Relaxed structures from a DFT study of CF3CH2OH adsorbed on bare Cu(111)

They can include metastable forms and reference structures, such as a clean host or a free molecule. Learned potentials proposed many of the starting structures, and made any amorphous part.

A slab (2 C, 64 Cu, 3 F, 3 H and 1 O atoms), relaxed in r2SCAN+rVV10 with the first 32 atoms held:
73
Lattice="10.07 0 0 -5.035 8.7209 0 0 0 27" pbc="T T F"
Cu 0 1.454 5
Cu 2.518 1.454 5
Cu 5.035 1.454 5
Cu 7.553 1.454 5
Cu -1.259 3.634 5
Cu 1.259 3.634 5
Cu 3.776 3.634 5
Cu 6.294 3.634 5
Cu -2.518 5.814 5
Cu 0 5.814 5
Cu 2.518 5.814 5
Cu 5.035 5.814 5
Cu -3.776 7.994 5
Cu -1.259 7.994 5
Cu 1.259 7.994 5
Cu 3.776 7.994 5
Cu 1.259 0.727 7.056
Cu 3.776 0.727 7.056
Cu 6.294 0.727 7.056
Cu 8.811 0.727 7.056
Cu 0 2.907 7.056
Cu 2.518 2.907 7.056
Cu 5.035 2.907 7.056
Cu 7.553 2.907 7.056
Cu -1.259 5.087 7.056
Cu 1.259 5.087 7.056
Cu 3.776 5.087 7.056
Cu 6.294 5.087 7.056
Cu -2.518 7.267 7.056
Cu 0 7.267 7.056
Cu 2.518 7.267 7.056
Cu 5.035 7.267 7.056
Cu 2.481 0.018 9.09
Cu 4.997 0.021 9.097
Cu 7.516 0.021 9.099
Cu 10.035 0.019 9.093
Cu 1.222 2.212 9.115
Cu 3.742 2.2 9.091
Cu 6.257 2.202 9.097
Cu 8.774 2.201 9.096
Cu -0.027 4.375 9.115
Cu 2.471 4.376 9.118
Cu 4.999 4.382 9.093
Cu 7.514 4.384 9.091
Cu -1.299 6.563 9.088
Cu 1.223 6.564 9.094
Cu 3.742 6.561 9.096
Cu 6.258 6.562 9.096
Cu -0.053 1.467 11.114
Cu 2.485 1.464 11.108
Cu 4.991 1.479 11.132
Cu 7.504 1.48 11.13
Cu -1.323 3.661 11.113
Cu 3.747 3.654 11.116
Cu 6.248 3.661 11.131
Cu -2.564 5.842 11.128
Cu 4.993 5.84 11.125
Cu -0.056 5.859 11.106
Cu 2.475 5.855 11.117
Cu -3.82 8.02 11.129
Cu -1.306 8.02 11.132
Cu 1.21 8.025 11.13
Cu 3.732 8.022 11.129
Cu 1.213 3.662 11.208
O 1.146 3.547 13.435
H 0.11 5.239 13.849
H 1.71 2.882 13.851
F 2.619 5.916 14.115
C 0.722 4.509 14.385
C 1.904 5.218 15.008
H 0.133 4.053 15.186
F 2.743 4.326 15.579
F 1.492 6.065 15.963

A slab (2 C, 64 Cu, 3 F, 3 H and 1 O atoms), relaxed in r2SCAN+rVV10 with the first 32 atoms held:
73
Lattice="10.07 0 0 -5.035 8.7209 0 0 0 27" pbc="T T F"
Cu 0 1.454 5
Cu 2.518 1.454 5
Cu 5.035 1.454 5
Cu 7.553 1.454 5
Cu -1.259 3.634 5
Cu 1.259 3.634 5
Cu 3.776 3.634 5
Cu 6.294 3.634 5
Cu -2.518 5.814 5
Cu 0 5.814 5
Cu 2.518 5.814 5
Cu 5.035 5.814 5
Cu -3.776 7.994 5
Cu -1.259 7.994 5
Cu 1.259 7.994 5
Cu 3.776 7.994 5
Cu 1.259 0.727 7.056
Cu 3.776 0.727 7.056
Cu 6.294 0.727 7.056
Cu 8.811 0.727 7.056
Cu 0 2.907 7.056
Cu 2.518 2.907 7.056
Cu 5.035 2.907 7.056
Cu 7.553 2.907 7.056
Cu -1.259 5.087 7.056
Cu 1.259 5.087 7.056
Cu 3.776 5.087 7.056
Cu 6.294 5.087 7.056
Cu -2.518 7.267 7.056
Cu 0 7.267 7.056
Cu 2.518 7.267 7.056
Cu 5.035 7.267 7.056
Cu 2.48 0.021 9.096
Cu 4.997 0.021 9.093
Cu 7.516 0.023 9.092
Cu 10.037 0.023 9.091
Cu 1.223 2.197 9.09
Cu 3.74 2.199 9.092
Cu 6.257 2.201 9.098
Cu 8.775 2.2 9.1
Cu -0.038 4.382 9.092
Cu 2.481 4.393 9.114
Cu 5 4.381 9.095
Cu 7.516 4.381 9.098
Cu -1.296 6.564 9.094
Cu 1.232 6.557 9.117
Cu 3.73 6.557 9.114
Cu 6.258 6.563 9.092
Cu -0.045 1.48 11.134
Cu 2.471 1.479 11.13
Cu 4.988 1.48 11.132
Cu 7.507 1.482 11.134
Cu 1.202 3.644 11.105
Cu 3.739 3.645 11.113
Cu -1.307 3.658 11.131
Cu 6.25 3.659 11.129
Cu -2.565 5.841 11.129
Cu -0.062 5.835 11.113
Cu 5.006 5.841 11.114
Cu -3.821 8.021 11.129
Cu -1.306 8.023 11.123
Cu 1.211 8.038 11.115
Cu 3.738 8.039 11.107
Cu 2.471 5.839 11.206
O 2.611 5.839 13.432
H 2.993 6.624 13.847
H 1.518 4.187 13.851
F -0.154 6.18 14.124
C 1.922 5.05 14.386
C 0.783 5.823 15.014
H 2.586 4.707 15.184
F 1.241 6.958 15.586
F 0.191 5.091 15.968

A slab (2 C, 64 Cu, 3 F, 3 H and 1 O atoms), relaxed in r2SCAN+rVV10 with the first 32 atoms held:
73
Lattice="10.07 0 0 -5.035 8.7209 0 0 0 27" pbc="T T F"
Cu 0 1.454 5
Cu 2.518 1.454 5
Cu 5.035 1.454 5
Cu 7.553 1.454 5
Cu -1.259 3.634 5
Cu 1.259 3.634 5
Cu 3.776 3.634 5
Cu 6.294 3.634 5
Cu -2.518 5.814 5
Cu 0 5.814 5
Cu 2.518 5.814 5
Cu 5.035 5.814 5
Cu -3.776 7.994 5
Cu -1.259 7.994 5
Cu 1.259 7.994 5
Cu 3.776 7.994 5
Cu 1.259 0.727 7.056
Cu 3.776 0.727 7.056
Cu 6.294 0.727 7.056
Cu 8.811 0.727 7.056
Cu 0 2.907 7.056
Cu 2.518 2.907 7.056
Cu 5.035 2.907 7.056
Cu 7.553 2.907 7.056
Cu -1.259 5.087 7.056
Cu 1.259 5.087 7.056
Cu 3.776 5.087 7.056
Cu 6.294 5.087 7.056
Cu -2.518 7.267 7.056
Cu 0 7.267 7.056
Cu 2.518 7.267 7.056
Cu 5.035 7.267 7.056
Cu 2.481 0.02 9.1
Cu 4.998 0.02 9.098
Cu 7.515 0.02 9.098
Cu 10.034 0.02 9.098
Cu 1.222 2.202 9.102
Cu 3.74 2.201 9.099
Cu 6.256 2.201 9.096
Cu 8.774 2.199 9.095
Cu -0.035 4.38 9.095
Cu 2.48 4.381 9.101
Cu 4.997 4.382 9.097
Cu 7.513 4.383 9.095
Cu -1.299 6.563 9.093
Cu 1.224 6.563 9.094
Cu 3.741 6.562 9.098
Cu 6.257 6.562 9.1
Cu -0.048 1.477 11.128
Cu 2.473 1.478 11.129
Cu 4.989 1.479 11.129
Cu 7.504 1.479 11.125
Cu -1.309 3.658 11.112
Cu 1.211 3.661 11.134
Cu 3.732 3.66 11.127
Cu 6.245 3.659 11.124
Cu -2.561 5.841 11.133
Cu -0.048 5.846 11.11
Cu 2.472 5.845 11.123
Cu 4.99 5.84 11.128
Cu -3.822 8.02 11.131
Cu -1.304 8.018 11.133
Cu 1.211 8.02 11.131
Cu 3.73 8.021 11.129
H -1.582 3.484 13.502
H -1.132 5.713 13.498
F 0.974 4.207 13.92
O -1.531 5.407 14.329
C -1.339 4.026 14.434
F 0.26 2.329 14.755
C 0.088 3.663 14.796
H -1.989 3.65 15.225
F 0.439 4.089 16.012

A slab (2 C, 64 Cu, 3 F, 3 H and 1 O atoms), relaxed in r2SCAN+rVV10 with the first 32 atoms held:
73
Lattice="10.07 0 0 -5.035 8.7209 0 0 0 27" pbc="T T F"
Cu 0 1.454 5
Cu 2.518 1.454 5
Cu 5.035 1.454 5
Cu 7.553 1.454 5
Cu -1.259 3.634 5
Cu 1.259 3.634 5
Cu 3.776 3.634 5
Cu 6.294 3.634 5
Cu -2.518 5.814 5
Cu 0 5.814 5
Cu 2.518 5.814 5
Cu 5.035 5.814 5
Cu -3.776 7.994 5
Cu -1.259 7.994 5
Cu 1.259 7.994 5
Cu 3.776 7.994 5
Cu 1.259 0.727 7.056
Cu 3.776 0.727 7.056
Cu 6.294 0.727 7.056
Cu 8.811 0.727 7.056
Cu 0 2.907 7.056
Cu 2.518 2.907 7.056
Cu 5.035 2.907 7.056
Cu 7.553 2.907 7.056
Cu -1.259 5.087 7.056
Cu 1.259 5.087 7.056
Cu 3.776 5.087 7.056
Cu 6.294 5.087 7.056
Cu -2.518 7.267 7.056
Cu 0 7.267 7.056
Cu 2.518 7.267 7.056
Cu 5.035 7.267 7.056
Cu 2.481 0.021 9.098
Cu 4.999 0.02 9.099
Cu 7.517 0.017 9.09
Cu 10.033 0.018 9.091
Cu 1.224 2.201 9.094
Cu 3.74 2.202 9.097
Cu 6.256 2.202 9.094
Cu 8.775 2.214 9.114
Cu -0.045 4.377 9.114
Cu 2.481 4.383 9.092
Cu 4.998 4.383 9.095
Cu 7.525 4.377 9.117
Cu -1.296 6.564 9.091
Cu 1.226 6.563 9.091
Cu 3.74 6.562 9.097
Cu 6.255 6.562 9.092
Cu -0.037 1.464 11.111
Cu 2.473 1.478 11.129
Cu 4.986 1.477 11.128
Cu 7.5 1.464 11.105
Cu 1.229 3.659 11.116
Cu 3.729 3.661 11.128
Cu 6.233 3.657 11.118
Cu 2.473 5.841 11.128
Cu 4.988 5.842 11.126
Cu -2.567 5.859 11.114
Cu -0.039 5.86 11.105
Cu -3.823 8.021 11.132
Cu -1.305 8.023 11.134
Cu 1.215 8.021 11.133
Cu 3.731 8.02 11.13
Cu -1.305 3.659 11.207
O -1.197 3.722 13.432
H -1.102 4.591 13.844
H 8.353 1.81 13.851
F 6.147 3.189 14.139
C 8.471 2.756 14.386
C 7.152 3.132 15.023
H -0.855 2.638 15.179
F 7.238 4.349 15.606
F 6.821 2.244 15.972

A slab (2 C, 64 Cu, 3 F, 3 H and 1 O atoms), relaxed in rev-vdW-DF2 with the first 32 atoms held:
73
Lattice="10.204 0 0 -5.102 8.8369 0 0 0 27.3591" pbc="T T F"
Cu 0 1.473 5.066
Cu 2.551 1.473 5.066
Cu 5.102 1.473 5.066
Cu 7.653 1.473 5.066
Cu -1.276 3.682 5.066
Cu 1.276 3.682 5.066
Cu 3.826 3.682 5.066
Cu 6.378 3.682 5.066
Cu -2.551 5.891 5.066
Cu 0 5.891 5.066
Cu 2.551 5.891 5.066
Cu 5.102 5.891 5.066
Cu -3.826 8.1 5.066
Cu -1.276 8.1 5.066
Cu 1.276 8.1 5.066
Cu 3.826 8.1 5.066
Cu 1.276 0.737 7.15
Cu 3.826 0.737 7.15
Cu 6.378 0.737 7.15
Cu 8.928 0.737 7.15
Cu 0 2.946 7.15
Cu 2.551 2.946 7.15
Cu 5.102 2.946 7.15
Cu 7.653 2.946 7.15
Cu -1.276 5.155 7.15
Cu 1.276 5.155 7.15
Cu 3.826 5.155 7.15
Cu 6.378 5.155 7.15
Cu -2.551 7.364 7.15
Cu 0 7.364 7.15
Cu 2.552 7.364 7.15
Cu 5.102 7.364 7.15
Cu 2.518 0.017 9.209
Cu 5.068 0.02 9.216
Cu 7.62 0.02 9.218
Cu 10.172 0.018 9.212
Cu 1.242 2.239 9.232
Cu 3.796 2.228 9.21
Cu 6.344 2.229 9.216
Cu 8.895 2.228 9.214
Cu -0.024 4.432 9.231
Cu 2.509 4.433 9.234
Cu 5.07 4.439 9.212
Cu 7.618 4.44 9.21
Cu -1.312 6.648 9.207
Cu 1.243 6.649 9.211
Cu 3.796 6.647 9.214
Cu 6.345 6.647 9.216
Cu -0.046 1.485 11.264
Cu 2.523 1.482 11.258
Cu 5.064 1.495 11.28
Cu 7.611 1.497 11.279
Cu -1.331 3.706 11.262
Cu 1.236 3.707 11.347
Cu 3.802 3.701 11.264
Cu 6.338 3.707 11.279
Cu -2.591 5.916 11.277
Cu -0.049 5.931 11.253
Cu 2.515 5.928 11.262
Cu 5.065 5.915 11.275
Cu -3.864 8.123 11.278
Cu -1.316 8.123 11.28
Cu 1.234 8.128 11.279
Cu 3.788 8.125 11.278
O 1.216 3.639 13.663
H 0.054 5.268 14.03
H 1.735 2.948 14.116
F 2.517 6.059 14.527
C 0.662 4.551 14.602
H 0.024 4.043 15.344
C 1.746 5.314 15.347
F 2.574 4.453 16.006
F 1.193 6.138 16.267

A slab (2 C, 64 Cu, 3 F, 3 H and 1 O atoms), relaxed in vdW-DF2 with the first 32 atoms held:
73
Lattice="10.6168 0 0 -5.3084 9.1944 0 0 0 28.4661" pbc="T T F"
Cu 0 1.533 5.271
Cu 2.655 1.533 5.271
Cu 5.308 1.533 5.271
Cu 7.963 1.533 5.271
Cu -1.327 3.831 5.271
Cu 1.327 3.831 5.271
Cu 3.981 3.831 5.271
Cu 6.636 3.831 5.271
Cu -2.655 6.13 5.271
Cu 0 6.13 5.271
Cu 2.655 6.13 5.271
Cu 5.308 6.13 5.271
Cu -3.981 8.428 5.271
Cu -1.327 8.428 5.271
Cu 1.327 8.428 5.271
Cu 3.981 8.428 5.271
Cu 1.327 0.766 7.439
Cu 3.981 0.766 7.439
Cu 6.636 0.766 7.439
Cu 9.289 0.766 7.439
Cu 0 3.065 7.439
Cu 2.655 3.065 7.439
Cu 5.308 3.065 7.439
Cu 7.963 3.065 7.439
Cu -1.327 5.363 7.439
Cu 1.327 5.363 7.439
Cu 3.981 5.363 7.439
Cu 6.636 5.363 7.439
Cu -2.655 7.662 7.439
Cu 0 7.662 7.439
Cu 2.655 7.662 7.439
Cu 5.308 7.662 7.439
Cu 2.631 0.011 9.583
Cu 5.285 0.013 9.588
Cu 7.939 0.013 9.589
Cu 10.596 0.011 9.584
Cu 1.304 2.318 9.601
Cu 3.96 2.31 9.583
Cu 6.612 2.312 9.588
Cu 9.266 2.311 9.586
Cu -0.017 4.606 9.599
Cu 2.625 4.606 9.601
Cu 5.286 4.611 9.584
Cu 7.938 4.612 9.583
Cu -1.353 6.91 9.58
Cu 1.304 6.911 9.583
Cu 3.961 6.909 9.585
Cu 6.613 6.909 9.588
Cu -0.028 1.535 11.729
Cu 2.641 1.534 11.729
Cu 5.287 1.544 11.746
Cu 7.938 1.545 11.744
Cu -1.363 3.845 11.728
Cu 3.971 3.839 11.731
Cu 6.613 3.845 11.745
Cu -2.677 6.143 11.744
Cu 5.288 6.142 11.741
Cu -0.031 6.155 11.723
Cu 2.634 6.153 11.725
Cu -4.002 8.44 11.744
Cu -1.351 8.44 11.746
Cu 1.302 8.444 11.743
Cu 3.959 8.442 11.741
Cu 1.305 3.844 11.784
O 1.223 3.75 14.394
H 0.179 5.461 14.77
H 1.728 3.06 14.857
F 2.723 6.18 14.985
C 0.798 4.758 15.329
C 1.983 5.518 15.927
H 0.218 4.332 16.151
F 2.841 4.659 16.585
F 1.546 6.444 16.841

The free adsorbate (2 C, 3 F, 3 H and 1 O atoms), relaxed in rev-vdW-DF2:
9
pbc="F F F"
O 1.496 0.615 0.209
C 0.528 -0.171 -0.451
C -0.871 0.046 0.11
F -1.766 -0.757 -0.518
F -0.911 -0.256 1.44
F -1.295 1.321 -0.022
H 1.559 0.32 1.133
H 0.739 -1.253 -0.397
H 0.521 0.135 -1.505

The free adsorbate (2 C, 3 F, 3 H and 1 O atoms), relaxed in vdW-DF2:
9
pbc="F F F"
O 1.509 0.626 0.211
C 0.528 -0.176 -0.454
C -0.879 0.045 0.108
F -1.788 -0.764 -0.533
F -0.93 -0.266 1.453
F -1.31 1.335 -0.022
H 1.596 0.318 1.127
H 0.744 -1.247 -0.39
H 0.528 0.128 -1.5
